Relaxed structures: MgSe/AlAs on In0.3125Ga0.6875As(110)

Each layer is strained to the substrate's lattice, and an alloy is one quasirandom cell.

A superlattice of the two layers (Al8As8Mg8Se8), relaxed in r2SCAN:
32
Lattice="4.092 0 0 0 5.787 0 0 0 33.0411" pbc="T T T"
Mg 0 5.766 1.049
Se 2.046 4.203 1.054
Se 0 1.301 3.247
Mg 2.046 2.804 3.222
Se 2.046 4.209 5.364
Mg 0 5.716 5.392
Se 0 1.327 7.534
Mg 2.046 2.833 7.521
Se 2.046 4.22 9.669
Mg 0 5.727 9.682
Se 0 1.316 11.839
Mg 2.046 2.823 11.81
Se 2.046 4.195 13.956
Mg 0 5.697 13.981
Se 0 1.31 16.149
Mg 2.046 2.873 16.154
As 2.046 4.447 18.187
Al 0 0.014 18.252
As 0 1.579 20.149
Al 2.046 3.001 20.165
Al 0 0.094 22.136
As 2.046 4.456 22.156
As 0 1.56 24.122
Al 2.046 2.984 24.137
Al 0 0.09 26.107
As 2.046 4.454 26.122
As 0 1.563 28.088
Al 2.046 2.987 28.108
Al 0 0.108 30.079
As 2.046 4.473 30.095
Al 2.046 2.907 31.992
As 0 1.554 32.057
